Relaxed point defects in YSc3O6 (P21/m)

Each is one defect in a periodic cell, named by the atoms that it adds and removes. Nearby atoms may have rearranged, and its site needn't be the most stable one. Unless it was free, the lattice is the bulk crystal's, which may come from another functional.

O in place of one Y atom (O49Sc24Y7, charge -5), loosely relaxed in r2SCAN:
80
Lattice="-5.9269 0 -8.359 8.6502 -6.3667 0.001 -8.6502 -6.3667 -0.001" pbc="T T T"
Sc -8.736 -8.772 -8.305
Sc -8.725 -5.572 -8.257
Sc -8.738 -2.374 -8.305
Sc 0.068 -5.571 -8.247
O -7.205 -10.228 -8.044
O 1.443 -7.29 -8.039
O -7.047 -7.18 -7.984
O -7.051 -3.973 -7.981
O -2.136 -8.691 -7.632
O -2.19 -5.572 -7.595
O -2.136 -2.455 -7.627
O -10.897 -5.573 -7.463
Y -5.931 -8.946 -6.732
Y -5.939 -5.58 -6.728
Y -5.929 -2.21 -6.733
O -3.997 -10.028 -6.517
O -4.089 -7.12 -6.459
O -4.092 -4.026 -6.457
O -4.001 -1.115 -6.516
O 0.032 -8.798 -6.183
O -8.605 -8.716 -6.188
O -8.38 -5.574 -6.221
O -0.025 -5.572 -6.17
Sc -3.503 -11.938 -5.658
Sc -2.762 -8.745 -5.665
Sc -2.857 -5.573 -5.664
Sc -2.773 -2.402 -5.662
O 3.28 -5.57 -5.648
Sc 0.148 -7.162 -4.961
O -6.388 -7.12 -4.967
O -6.39 -4.023 -4.973
Sc 0.147 -3.983 -4.961
O -6.539 -9.989 -4.866
O 2.113 -7.522 -4.872
Sc -8.536 -7.142 -4.911
Sc -8.537 -4.007 -4.912
O -1.945 -10.365 -4.653
O -10.594 -7.153 -4.655
O -1.908 -7.138 -4.604
O -1.909 -4.007 -4.605
Sc 2.624 -5.57 -3.853
O -4.002 -8.75 -3.684
O -4.01 -5.572 -3.716
O -4.002 -2.394 -3.687
Sc -6.087 -5.571 -3.46
O 0.462 -5.572 -3.474
O 4.687 -5.574 -3.496
Sc 2.55 -8.779 -3.398
Sc -6.099 -8.73 -3.396
O -8.201 -5.573 -3.405
O 0.403 -8.863 -3.338
O 0.402 -2.279 -3.332
Sc -2.964 -10.335 -2.793
Sc -3.023 -7.164 -2.78
Sc -3.025 -3.98 -2.781
Sc -2.96 -0.809 -2.793
O 2.441 -7.155 -2.201
O -6.124 -4.016 -2.152
O 2.443 -3.991 -2.201
O -6.125 -7.125 -2.148
O -1.683 -11.942 -1.882
O -1.794 -8.699 -1.938
O -1.75 -5.574 -1.919
O -1.795 -2.45 -1.937
Y 0.054 -7.168 -1.661
Y 0.053 -3.967 -1.659
Y 0.054 -10.369 -1.572
Y -8.591 -7.129 -1.565
O -3.72 -10.38 -0.902
O -3.74 -7.121 -0.85
O 4.933 -7.131 -0.902
O -3.739 -4.026 -0.852
O -7.436 -5.566 -0.455
O 1.129 -8.758 -0.416
O 1.12 -5.57 -0.402
O 1.131 -2.387 -0.416
Sc 2.839 -7.139 -0.177
Sc 2.836 -4.008 -0.177
Sc 2.82 -10.365 -0.072
Sc -5.829 -7.148 -0.069

O in place of one Y atom (O49Sc24Y7, charge -2, atomic moments summing to 0.9 μB), loosely relaxed in r2SCAN:
80
Lattice="-5.9269 0 -8.359 8.6502 -6.3667 0.001 -8.6502 -6.3667 -0.001" pbc="T T T"
Sc -8.774 -8.802 -8.308
Sc -8.704 -5.594 -8.252
Sc -8.728 -2.383 -8.278
Sc 0.049 -5.582 -8.232
O -7.236 -10.254 -8.098
O 1.457 -7.25 -8.06
O -7.06 -7.179 -7.978
O -7.055 -3.973 -7.974
O -2.19 -5.601 -7.561
O -2.187 -8.782 -7.506
O -10.859 -5.585 -7.457
O -2.14 -2.457 -7.537
Y -6.07 -8.926 -6.752
Y -5.925 -5.568 -6.706
Y -5.968 -2.186 -6.735
O -5 -11.29 -6.531
O -4.077 -10.19 -6.494
O -4.088 -7.158 -6.41
O -4.091 -4.031 -6.424
O -4.036 -1.015 -6.421
O -8.44 -8.751 -6.19
O 0.195 -8.747 -6.182
O -8.367 -5.572 -6.204
O -0.016 -5.557 -6.148
Sc -3.126 -12.049 -5.612
Sc -2.829 -5.572 -5.63
Sc -2.872 -2.445 -5.605
Sc -2.835 -8.683 -5.541
O -6.378 -3.969 -4.955
Sc -8.501 -7.151 -4.919
O -6.381 -7.154 -4.944
O 2.256 -7.245 -4.867
Sc 0.195 -7.134 -4.941
Sc -8.508 -3.983 -4.927
Sc 0.168 -3.99 -4.921
O -6.408 -10.202 -4.834
O -1.945 -10.382 -4.684
O -10.582 -7.153 -4.668
O -1.888 -7.176 -4.602
O -1.892 -3.998 -4.592
O -4.003 -8.757 -3.699
O -4.001 -5.581 -3.699
O 4.626 -5.587 -3.673
O -4.004 -2.403 -3.674
Sc -6.08 -5.569 -3.453
Sc 2.553 -5.565 -3.542
O 0.437 -8.8 -3.368
Sc -6.099 -8.741 -3.404
Sc 2.559 -8.743 -3.433
O -8.196 -5.564 -3.393
O 0.45 -5.57 -3.404
O 0.43 -2.33 -3.359
Sc -2.991 -10.363 -2.783
Sc -3.009 -3.993 -2.771
Sc -3.02 -7.162 -2.744
Sc -3.006 -0.82 -2.749
O -6.14 -3.986 -2.164
O -6.166 -7.129 -2.13
O 2.444 -7.143 -2.148
O 2.431 -3.996 -2.149
O -1.801 -8.735 -1.954
O -1.746 -11.956 -1.929
O -1.766 -5.589 -1.896
O -1.79 -2.422 -1.935
Y 0.024 -10.34 -1.603
Y -8.624 -7.155 -1.6
Y 0.04 -7.164 -1.624
Y 0.039 -3.969 -1.61
O -3.77 -10.395 -0.909
O 4.893 -7.18 -0.866
O -3.762 -7.148 -0.84
O -3.738 -4.023 -0.843
O 1.115 -8.792 -0.365
O -7.386 -5.563 -0.43
O 1.122 -5.578 -0.359
O 1.133 -2.36 -0.371
Sc 2.899 -10.379 -0.154
Sc -5.83 -7.201 -0.051
Sc 2.819 -7.183 -0.085
Sc 2.832 -4.027 -0.108

O in place of one Y atom (O49Sc24Y7, charge -4, atomic moments summing to 0.9 μB), loosely relaxed in r2SCAN:
80
Lattice="-5.9269 0 -8.359 8.6502 -6.3667 0.001 -8.6502 -6.3667 -0.001" pbc="T T T"
Sc -8.746 -8.775 -8.306
Sc -8.709 -5.572 -8.265
Sc -8.747 -2.37 -8.307
Sc 0.069 -5.572 -8.248
O -7.205 -10.234 -8.061
O 1.444 -7.284 -8.056
O -7.051 -7.181 -7.991
O -7.051 -3.971 -7.99
O -2.15 -8.711 -7.59
O -2.19 -5.573 -7.591
O -2.15 -2.434 -7.589
O -10.891 -5.573 -7.446
Y -5.962 -8.928 -6.745
Y -5.934 -5.579 -6.735
Y -5.962 -2.229 -6.744
O -4.048 -10.097 -6.472
O -4.096 -7.125 -6.451
O -4.097 -4.019 -6.451
O -4.05 -1.048 -6.47
O 0.113 -8.787 -6.194
O -8.531 -8.726 -6.196
O -8.369 -5.574 -6.222
O -0.025 -5.57 -6.167
Sc -3.404 -11.939 -5.667
Sc -2.843 -5.573 -5.658
O 3.181 -5.571 -5.731
Sc -2.822 -8.745 -5.639
Sc -2.825 -2.401 -5.639
Sc 0.157 -7.162 -4.965
O -6.385 -7.13 -4.965
O -6.385 -4.014 -4.968
Sc 0.157 -3.98 -4.961
O -6.467 -10.071 -4.872
O 2.181 -7.441 -4.874
Sc -8.528 -7.144 -4.92
Sc -8.528 -4 -4.921
O -1.948 -10.375 -4.674
O -10.599 -7.139 -4.676
O -1.9 -7.153 -4.614
O -1.901 -3.992 -4.613
O -3.999 -8.751 -3.685
O -4.006 -5.573 -3.72
Sc 2.584 -5.571 -3.74
O -4.001 -2.393 -3.685
O 4.662 -5.572 -3.563
Sc -6.083 -5.573 -3.452
O 0.462 -5.573 -3.465
O 0.418 -8.838 -3.354
Sc 2.558 -8.776 -3.408
Sc -6.092 -8.735 -3.408
O -8.197 -5.574 -3.413
O 0.417 -2.309 -3.352
Sc -2.966 -10.339 -2.791
Sc -3.021 -7.16 -2.777
Sc -3.023 -3.984 -2.778
Sc -2.965 -0.806 -2.791
O -6.122 -7.141 -2.151
O 2.442 -7.144 -2.197
O -6.121 -4.004 -2.154
O 2.442 -4.002 -2.196
O -1.704 -11.941 -1.904
O -1.793 -8.708 -1.947
O -1.751 -5.573 -1.925
O -1.795 -2.44 -1.947
Y 0.05 -7.16 -1.651
Y 0.053 -10.377 -1.579
Y -8.596 -7.124 -1.575
Y 0.049 -3.974 -1.649
O -3.734 -10.376 -0.905
O 4.916 -7.138 -0.904
O -3.743 -7.121 -0.848
O -3.743 -4.027 -0.848
O -7.423 -5.569 -0.464
O 1.136 -8.766 -0.407
O 1.127 -5.57 -0.397
O 1.136 -2.375 -0.406
Sc 2.836 -7.146 -0.154
Sc 2.836 -4.001 -0.155
Sc 2.815 -10.368 -0.07
Sc -5.835 -7.145 -0.069

O in place of one Sc atom (O49Sc23Y8, charge +1), loosely relaxed in r2SCAN:
80
Lattice="-5.9269 0 -8.359 8.6502 -6.3667 0.001 -8.6502 -6.3667 -0.001" pbc="T T T"
Sc -8.767 -8.767 -8.295
Sc -3.117 -7.135 -8.336
Sc -0.053 -5.574 -8.286
Sc -3.115 -4.011 -8.337
Sc -8.766 -2.375 -8.293
Sc -8.764 -5.572 -8.242
O -7.066 -10.336 -8.006
O 1.587 -7.182 -8.002
O -7.079 -7.149 -7.989
O -7.08 -4.002 -7.991
O -2.188 -8.745 -7.511
O -10.808 -5.573 -7.507
O -2.185 -2.4 -7.511
O -2.141 -5.573 -7.444
Y -5.964 -8.754 -6.778
Y -5.964 -2.406 -6.776
Y -5.966 -5.572 -6.706
Y 2.693 -5.574 -6.564
O -4.137 -10.333 -6.466
O -4.138 -0.813 -6.467
O -4.141 -7.152 -6.435
O -4.14 -3.994 -6.436
O 0.19 -8.786 -6.223
O -8.457 -8.723 -6.225
O -8.365 -5.572 -6.188
O 0.302 -5.572 -6.193
Sc -2.916 -11.94 -5.579
Sc -2.901 -8.775 -5.59
Sc -2.901 -2.371 -5.592
Sc -2.899 -5.573 -5.535
O -6.416 -10.162 -5.073
O 2.234 -7.347 -5.074
O -6.37 -7.175 -4.951
Sc 0.182 -7.193 -4.958
Sc 0.184 -3.948 -4.96
Sc -8.496 -7.159 -4.932
Sc -8.496 -3.98 -4.932
O -6.371 -3.967 -4.95
O -1.893 -10.339 -4.665
O -10.543 -7.175 -4.666
O -1.916 -7.174 -4.641
O -1.915 -3.971 -4.641
O -4.019 -8.782 -3.695
O -4.019 -5.572 -3.692
O 4.749 -5.572 -3.746
O -4.018 -2.362 -3.696
Sc -6.081 -8.77 -3.557
Sc 2.57 -8.741 -3.558
O 0.484 -8.711 -3.377
O -8.189 -5.573 -3.386
Sc -6.081 -5.572 -3.386
O 0.484 -2.437 -3.378
O 0.351 -5.574 -3.328
O 2.377 -5.576 -3.009
Sc -3.011 -10.39 -2.79
Sc -3.051 -7.191 -2.775
Sc 5.641 -7.121 -2.79
Sc -3.052 -3.954 -2.774
O 2.538 -6.716 -2.277
O 2.529 -4.427 -2.271
O -6.151 -7.209 -2.176
O -6.151 -3.931 -2.175
O -1.773 -5.57 -1.961
O -1.757 -11.941 -1.896
O -1.785 -8.751 -1.909
O -1.786 -2.395 -1.909
Y 0.05 -10.34 -1.626
Y -8.599 -7.162 -1.626
Y -0.068 -7.167 -1.611
Y -0.068 -3.968 -1.612
O -3.81 -10.361 -0.885
O -3.74 -7.154 -0.85
O 4.841 -7.154 -0.884
O -3.741 -3.992 -0.849
O 1.217 -8.646 -0.464
O 1.22 -2.497 -0.464
O -7.492 -5.57 -0.377
O 1.14 -5.574 -0.374
Sc 2.829 -10.356 -0.088
Sc -5.819 -7.16 -0.09

O in place of one Sc atom (O49Sc23Y8, charge -1), loosely relaxed in r2SCAN:
80
Lattice="-5.9269 0 -8.359 8.6502 -6.3667 0.001 -8.6502 -6.3667 -0.001" pbc="T T T"
Sc -8.793 -8.731 -8.285
Sc -8.543 -5.554 -8.317
Sc -0.057 -5.559 -8.29
Sc -8.761 -2.371 -8.296
O -7.045 -10.375 -7.985
O -7.025 -7.156 -7.994
O 1.583 -7.186 -7.991
O -7.031 -4.049 -8.017
O -2.16 -8.741 -7.524
O -2.143 -5.564 -7.491
O -2.178 -2.386 -7.503
O -11.18 -5.473 -7.255
Y -5.991 -2.466 -6.755
Y -6.024 -8.76 -6.738
Y 2.778 -5.671 -6.71
Y -5.894 -5.607 -6.7
O -4.104 -10.218 -6.588
O -4.303 -1.085 -6.568
O -4.152 -4.037 -6.453
O -4.125 -7.166 -6.433
O -8.413 -5.587 -6.254
O -3.468 -11.503 -6.181
O -8.368 -8.766 -6.234
O 0.235 -8.769 -6.219
O 0.279 -5.589 -6.205
Sc -2.907 -5.538 -5.584
Sc -2.953 -2.288 -5.582
Sc -2.796 -8.725 -5.534
O -6.324 -10.362 -4.986
Sc -8.561 -7.155 -4.958
O -6.384 -7.173 -4.962
O -6.387 -4.008 -4.963
Sc 0.171 -7.169 -4.93
O 2.274 -7.177 -4.939
Sc -8.541 -4.016 -4.95
Sc 0.166 -3.988 -4.946
O -1.911 -3.982 -4.656
O -1.903 -7.116 -4.626
O -1.808 -10.111 -4.475
O -10.5 -7.336 -4.529
O -4.016 -8.723 -3.707
O -4.019 -5.561 -3.678
O -4.029 -2.401 -3.676
Sc 2.553 -8.756 -3.464
O 4.573 -5.559 -3.482
Sc -6.087 -8.765 -3.436
O 0.46 -8.744 -3.388
O -8.205 -5.596 -3.422
Sc -6.103 -5.602 -3.442
O 0.453 -5.577 -3.415
Sc 2.584 -5.587 -3.408
O 0.466 -2.427 -3.42
Sc -3.009 -10.364 -2.832
Sc -2.995 -3.956 -2.778
Sc -3.005 -0.744 -2.839
Sc -3.04 -7.149 -2.719
O -6.196 -3.988 -2.19
O 2.463 -3.98 -2.15
O -6.178 -7.181 -2.148
O 2.454 -7.201 -2.136
O -1.752 -11.934 -1.905
O -1.806 -8.682 -1.863
O -1.753 -5.588 -1.928
O -1.776 -2.446 -1.883
Y -8.657 -7.181 -1.671
Y 0.069 -3.998 -1.663
Y -0.008 -10.364 -1.646
Y 0.063 -7.178 -1.65
O 4.92 -7.161 -0.856
O -3.737 -10.327 -0.848
O -3.771 -4.056 -0.81
O -3.803 -7.036 -0.744
O 1.153 -8.79 -0.362
O -7.529 -5.589 -0.389
O 1.181 -5.591 -0.375
O 1.126 -2.417 -0.435
Sc 2.827 -10.256 -0.207
Sc 2.838 -7.132 -0.069
Sc 2.838 -3.992 -0.079
Sc -5.961 -7.214 -0.034

O in place of one Sc atom (O49Sc23Y8, charge -3), loosely relaxed in r2SCAN:
80
Lattice="-5.9269 0 -8.359 8.6502 -6.3667 0.001 -8.6502 -6.3667 -0.001" pbc="T T T"
Sc -8.765 -8.784 -8.317
Sc -8.796 -5.593 -8.305
Sc -0.022 -5.594 -8.273
Sc -8.717 -2.406 -8.292
O -7.069 -10.368 -7.985
O 1.618 -7.165 -7.977
O -7.097 -7.134 -8.01
O -7.078 -4.012 -8.011
O -10.804 -5.581 -7.683
O -2.152 -8.81 -7.474
O -2.172 -5.601 -7.511
O -2.164 -2.414 -7.511
O -4.33 -10.097 -6.776
Y -5.963 -2.416 -6.752
Y -5.744 -11.967 -6.666
Y -6.076 -8.698 -6.745
Y -5.968 -5.568 -6.745
O -4.25 -1.016 -6.56
O -4.175 -7.149 -6.46
O -4.16 -4.029 -6.469
O 0.293 -8.757 -6.215
O -8.407 -8.74 -6.228
O -8.389 -5.566 -6.234
O 0.247 -5.582 -6.196
O -3.893 -10.929 -5.622
Sc -2.936 -5.612 -5.619
Sc -2.937 -2.277 -5.599
Sc -2.921 -8.972 -5.534
O -6.389 -10.304 -4.964
O -6.396 -7.153 -4.956
O -6.358 -3.99 -4.953
Sc 0.157 -7.171 -4.939
Sc -8.565 -7.132 -4.941
O 2.295 -7.147 -4.925
Sc -8.496 -3.994 -4.938
Sc 0.151 -3.977 -4.95
O -1.923 -7.205 -4.695
O -1.923 -4.006 -4.698
O -10.498 -7.335 -4.523
O -1.72 -10.117 -4.383
O -4.027 -8.766 -3.675
O -4.006 -5.594 -3.695
O -4.017 -2.407 -3.689
Sc -6.098 -8.765 -3.431
O 0.493 -8.713 -3.396
Sc 2.571 -8.745 -3.435
O -8.183 -5.581 -3.414
Sc -6.084 -5.596 -3.443
O 0.441 -5.574 -3.413
Sc 2.586 -5.581 -3.406
O 0.459 -2.411 -3.414
O 4.57 -5.627 -3.34
Sc -2.992 -10.42 -2.808
Sc -2.971 -7.204 -2.792
Sc -2.966 -3.989 -2.819
Sc -2.967 -0.799 -2.799
O -6.195 -7.17 -2.151
O -6.185 -3.989 -2.18
O 2.457 -7.179 -2.12
O 2.451 -3.975 -2.144
O -1.781 -5.588 -1.952
O -1.714 -11.96 -1.885
O -1.746 -8.744 -1.877
O -1.737 -2.424 -1.899
Y 0.03 -10.334 -1.632
Y -8.6 -7.172 -1.633
Y 0.05 -7.163 -1.637
Y 0.037 -3.983 -1.649
O -3.742 -7.222 -0.91
O -3.726 -3.953 -0.924
O -3.725 -10.379 -0.844
O 4.941 -7.201 -0.819
O 1.099 -8.724 -0.396
O -7.496 -5.585 -0.386
O 1.134 -5.572 -0.382
O 1.109 -2.442 -0.421
Sc 2.904 -10.4 -0.155
Sc 2.82 -4.004 -0.074
Sc -5.839 -7.155 -0.035
Sc 2.824 -7.212 -0.043

O in place of one Sc atom (O49Sc23Y8, charge -5), loosely relaxed in r2SCAN:
80
Lattice="-5.9269 0 -8.359 8.6502 -6.3667 0.001 -8.6502 -6.3667 -0.001" pbc="T T T"
Sc -8.698 -8.805 -8.281
Sc -8.679 -2.419 -8.276
Sc 0.067 -5.534 -8.192
Y -8.431 -5.683 -8.065
O -7.05 -7.438 -8.012
O -7.069 -3.855 -7.99
O -6.955 -10.352 -7.9
O 1.662 -7.213 -7.911
O -2.137 -2.41 -7.596
O -10.825 -5.619 -7.545
O -2.013 -8.8 -7.446
O -2.15 -5.594 -7.411
Y -5.832 -8.635 -6.684
Y 2.84 -5.629 -6.669
Y -5.855 -2.614 -6.621
O -4.019 -10.385 -6.387
O -3.996 -7.326 -6.386
O -3.993 -3.921 -6.422
O -4.013 -0.792 -6.429
O 0.36 -5.593 -6.152
O -8.562 -8.783 -6.141
O 0.298 -8.8 -6.12
O -8.755 -5.608 -5.933
Sc -2.825 -8.795 -5.558
Sc -11.342 -5.618 -5.591
Sc -3.095 -5.601 -5.604
Sc -2.706 -2.438 -5.626
O -6.328 -10.325 -4.944
O -6.385 -7.318 -4.868
Sc 0.241 -7.184 -4.887
O 2.345 -7.163 -4.917
Sc 0.169 -4.025 -4.875
Sc -8.475 -7.227 -4.81
Sc -8.411 -3.986 -4.814
O -6.354 -3.957 -4.807
O -1.847 -7.169 -4.639
O -1.881 -4.076 -4.609
O -1.847 -10.35 -4.546
O -10.528 -7.22 -4.511
O -3.986 -2.434 -4.064
O 4.689 -5.609 -3.661
O -3.948 -8.776 -3.642
Sc -6.075 -5.651 -3.551
O -3.992 -5.608 -3.611
Sc -6.029 -8.775 -3.389
O 0.506 -5.566 -3.408
Sc 2.611 -5.548 -3.443
Sc 2.702 -8.805 -3.261
O 0.526 -8.741 -3.305
O -8.181 -5.65 -3.335
O 0.467 -2.474 -3.323
Sc -2.939 -10.409 -2.717
Sc -2.879 -7.178 -2.732
Sc -3.168 -3.886 -2.702
Sc -3.212 -0.961 -2.699
O -6.187 -7.195 -2.136
O 2.453 -7.023 -2.146
O -6.265 -4.216 -2.132
O 2.561 -3.988 -2.134
O -1.72 -8.84 -1.909
O -1.61 -5.68 -1.891
O -1.799 -2.39 -1.919
O -1.677 -11.913 -1.829
O -4.542 -2.437 -1.824
Y 0.117 -10.389 -1.551
Y 0.167 -7.164 -1.556
Y 0.059 -4.029 -1.561
Y 0.021 -0.833 -1.568
O -3.698 -7.245 -0.888
O -3.688 -10.413 -0.811
O 5.059 -7.003 -0.687
O -3.573 -4.195 -0.741
O 1.313 -8.773 -0.36
O 1.23 -5.558 -0.413
O -7.522 -5.655 -0.326
O 1.167 -2.442 -0.337
Sc 3.039 -10.32 -0.18
Sc -5.82 -7.187 -0.089
Sc 2.982 -7.222 -0.103
Sc 2.815 -4.059 -0.04

O in place of one Sc atom (O49Sc23Y8, charge -2, atomic moments summing to 0.9 μB), loosely relaxed in r2SCAN:
80
Lattice="-5.9269 0 -8.359 8.6502 -6.3667 0.001 -8.6502 -6.3667 -0.001" pbc="T T T"
Sc -8.779 -8.744 -8.293
Sc -8.643 -5.571 -8.331
Sc -0.034 -5.577 -8.266
Sc -8.768 -2.387 -8.305
O -7.051 -10.376 -7.986
O 1.597 -7.155 -7.983
O -7.066 -7.134 -8.005
O -7.07 -4.02 -8.009
O -2.191 -8.755 -7.517
O -10.812 -5.67 -7.538
O -2.169 -5.583 -7.489
O -2.191 -2.401 -7.503
Y -5.99 -8.752 -6.747
Y -5.947 -5.58 -6.71
Y 2.864 -5.586 -6.662
Y -5.999 -2.41 -6.741
O -4.278 -10.176 -6.565
O -4.27 -0.983 -6.556
O -4.171 -7.146 -6.455
O -4.18 -4.014 -6.454
O -11.041 -5.097 -6.278
O -8.392 -8.756 -6.227
O 0.235 -8.765 -6.222
O -8.39 -5.578 -6.241
O 0.25 -5.58 -6.192
Sc -2.915 -8.896 -5.574
Sc -2.94 -5.584 -5.592
Sc -2.954 -2.281 -5.579
O -6.386 -10.356 -4.934
Sc -8.553 -7.156 -4.947
O -6.395 -7.16 -4.948
Sc 0.139 -7.171 -4.935
O 2.264 -7.165 -4.932
Sc -8.553 -4.002 -4.944
O -6.403 -3.987 -4.944
Sc 0.135 -3.984 -4.943
O -1.942 -7.168 -4.673
O -1.942 -3.994 -4.67
O -1.84 -0.994 -4.502
O -1.792 -10.08 -4.359
O -4.05 -8.749 -3.687
O -4.036 -5.575 -3.679
O -4.048 -2.397 -3.685
O 4.556 -5.567 -3.493
Sc -6.114 -8.768 -3.441
Sc 2.537 -8.751 -3.431
O 0.455 -8.719 -3.389
O -8.216 -5.578 -3.411
Sc -6.116 -5.582 -3.423
O 0.423 -5.573 -3.403
Sc 2.559 -5.575 -3.402
O 0.441 -2.42 -3.407
Sc -3.041 -10.379 -2.793
Sc -3.014 -7.182 -2.774
Sc -3.013 -3.966 -2.782
Sc -3.023 -0.753 -2.834
O -6.232 -7.178 -2.155
O 2.449 -7.175 -2.132
O -6.216 -3.98 -2.147
O 2.449 -3.97 -2.13
O -1.764 -11.945 -1.896
O -1.791 -8.703 -1.856
O -1.782 -5.572 -1.935
O -1.781 -2.428 -1.884
Y -0.023 -10.338 -1.656
Y -8.671 -7.164 -1.661
Y 0.04 -7.155 -1.643
Y 0.037 -3.979 -1.649
O -3.74 -10.351 -0.821
O 4.913 -7.164 -0.844
O -3.788 -7.126 -0.85
O -3.776 -4.006 -0.849
O 1.113 -8.744 -0.419
O -7.479 -5.576 -0.364
O 1.145 -5.568 -0.374
O 1.103 -2.407 -0.411
Sc 2.737 -10.301 -0.087
Sc -5.967 -7.265 -0.07
Sc 2.812 -7.155 -0.067
Sc 2.816 -4.014 -0.061

O in place of one Sc atom (O49Sc23Y8, charge -4, atomic moments summing to 0.9 μB), loosely relaxed in r2SCAN:
80
Lattice="-5.9269 0 -8.359 8.6502 -6.3667 0.001 -8.6502 -6.3667 -0.001" pbc="T T T"
Sc -8.702 -8.777 -8.28
Sc 0.078 -5.516 -8.183
Sc -8.655 -2.381 -8.24
Y -8.529 -5.617 -8.14
O -7.095 -7.36 -8.028
O -7.102 -3.858 -8.029
O -6.962 -10.352 -7.911
O 1.686 -7.22 -7.91
O -10.828 -5.586 -7.586
O -2.112 -2.395 -7.549
O -1.996 -8.814 -7.391
O -2.132 -5.589 -7.405
Y -5.889 -8.611 -6.693
Y 2.85 -5.629 -6.667
Y -5.884 -2.628 -6.649
O -4.022 -10.394 -6.395
O -4.006 -7.333 -6.393
O -4.001 -3.912 -6.403
O -4.001 -0.8 -6.405
O -8.461 -8.796 -6.155
O 0.343 -8.808 -6.118
O 0.384 -5.609 -6.147
O -8.794 -5.616 -5.973
Sc -2.847 -8.811 -5.551
Sc -11.304 -5.613 -5.606
Sc -3.105 -5.625 -5.624
Sc -2.78 -2.426 -5.605
O -6.307 -10.348 -4.931
O -6.383 -7.318 -4.859
Sc 0.245 -7.194 -4.879
O 2.364 -7.192 -4.905
Sc 0.206 -4.031 -4.888
Sc -8.469 -7.228 -4.832
Sc -8.418 -4.011 -4.83
O -6.351 -3.97 -4.818
O -1.846 -7.181 -4.643
O -1.85 -4.081 -4.648
O -1.843 -10.354 -4.539
O -10.528 -7.237 -4.518
O -3.943 -2.497 -3.864
O 4.709 -5.622 -3.662
O -3.952 -8.791 -3.637
O -3.973 -5.627 -3.637
Sc -6.06 -5.659 -3.547
Sc 2.639 -5.557 -3.455
Sc -6.029 -8.782 -3.386
O -8.178 -5.664 -3.363
O 0.531 -5.591 -3.391
Sc 2.653 -8.86 -3.294
O 0.526 -8.747 -3.303
O 0.475 -2.488 -3.326
Sc -2.892 -7.219 -2.759
Sc -2.928 -4.026 -2.796
Sc -2.945 -10.418 -2.713
Sc -3.146 -0.934 -2.686
O -6.195 -7.201 -2.133
O 2.514 -7.05 -2.132
O -6.29 -4.224 -2.145
O 2.579 -4 -2.129
O -1.721 -8.827 -1.911
O -1.649 -5.611 -1.941
O -1.8 -2.376 -1.926
O -1.678 -11.92 -1.842
Y 0.092 -10.395 -1.567
O 3.772 -8.671 -1.58
Y -8.612 -7.198 -1.575
Y 0.157 -7.157 -1.54
Y 0.124 -4.03 -1.55
O -3.721 -7.235 -0.914
O -3.672 -4.041 -0.891
O -3.686 -10.4 -0.803
O 5.102 -7.009 -0.679
O 1.253 -5.57 -0.419
O 1.247 -8.768 -0.344
O -7.513 -5.643 -0.322
O 1.189 -2.444 -0.333
Sc 2.938 -10.3 -0.154
Sc -5.808 -7.185 -0.093
Sc 2.982 -7.23 -0.052
Sc 2.852 -4.05 -0.031

Y in place of one O atom (O47Sc24Y9, charge +1, atomic moments summing to 1.8 μB), loosely relaxed in r2SCAN:
80
Lattice="-5.9269 0 -8.359 8.6502 -6.3667 0.001 -8.6502 -6.3667 -0.001" pbc="T T T"
Sc -0.143 -5.586 -8.284
Sc -8.785 -2.378 -8.277
O -7.064 -10.323 -8.011
O 1.518 -7.157 -7.992
O -6.992 -7.141 -8.047
O -7.019 -3.971 -8.031
O -2.155 -8.772 -7.494
O -2.172 -5.581 -7.503
O -2.268 -2.405 -7.466
Y -9.972 -6.943 -6.786
Y 2.612 -5.564 -6.763
Y -5.918 -8.741 -6.737
Y -5.891 -5.581 -6.705
Y -6.025 -2.382 -6.742
O -4.178 -10.305 -6.447
O -4.12 -7.165 -6.441
O -4.184 -4.014 -6.433
O -4.138 -0.756 -6.442
O -8.333 -5.588 -6.257
O 0.26 -8.763 -6.22
O -8.384 -8.666 -6.23
O 0.237 -5.551 -6.224
Sc -2.893 -8.744 -5.594
Sc -2.881 -5.598 -5.587
Sc -3.12 -2.485 -5.52
Sc -3.222 -11.821 -5.438
O -6.388 -10.336 -4.971
O -6.315 -7.159 -4.957
O 2.268 -7.15 -4.968
Sc -8.523 -3.99 -4.95
O -6.39 -3.974 -4.959
Sc 0.139 -3.946 -4.971
Sc 0.156 -7.155 -4.942
Sc -8.347 -7.182 -4.702
O -1.936 -3.961 -4.667
O -1.944 -10.355 -4.638
O -10.579 -7.151 -4.644
O -1.908 -7.168 -4.639
O -3.989 -8.754 -3.679
O -3.993 -5.566 -3.698
O -4.044 -2.389 -3.663
O 4.577 -5.554 -3.563
Sc -6.034 -8.785 -3.445
O 0.443 -8.76 -3.432
Sc 2.535 -8.757 -3.435
O 0.447 -5.555 -3.448
Sc 2.521 -5.571 -3.42
O -8.191 -5.547 -3.395
Sc -6.047 -5.54 -3.433
O 0.461 -2.409 -3.393
Sc -3.028 -7.166 -2.753
Sc -2.999 -3.958 -2.772
Sc -3.009 -0.795 -2.754
Sc -2.975 -10.346 -2.739
O -6.197 -7.167 -2.227
O 2.421 -7.167 -2.16
O -6.179 -3.981 -2.149
O 2.448 -3.966 -2.142
O -1.716 -5.552 -2.014
O -1.787 -11.942 -1.909
O -1.752 -8.745 -1.935
O -1.795 -2.387 -1.918
Y 0.091 -7.155 -1.668
Y 0.098 -3.957 -1.672
Y 0.086 -10.343 -1.637
Y -8.708 -7.151 -1.606
O -3.754 -10.329 -0.851
O 4.86 -7.172 -0.865
O -3.711 -7.088 -0.757
O -3.737 -4.028 -0.839
O 1.155 -8.751 -0.373
O -7.551 -5.59 -0.38
O 1.18 -5.56 -0.369
O 1.078 -2.361 -0.37
Sc -6.07 -7.192 -0.223
Sc 2.851 -10.362 -0.081
Sc 2.805 -7.186 -0.089
Sc -2.461 -5.459 -0.137
Sc 2.816 -3.999 -0.075
Sc -2.647 -8.819 -0.022
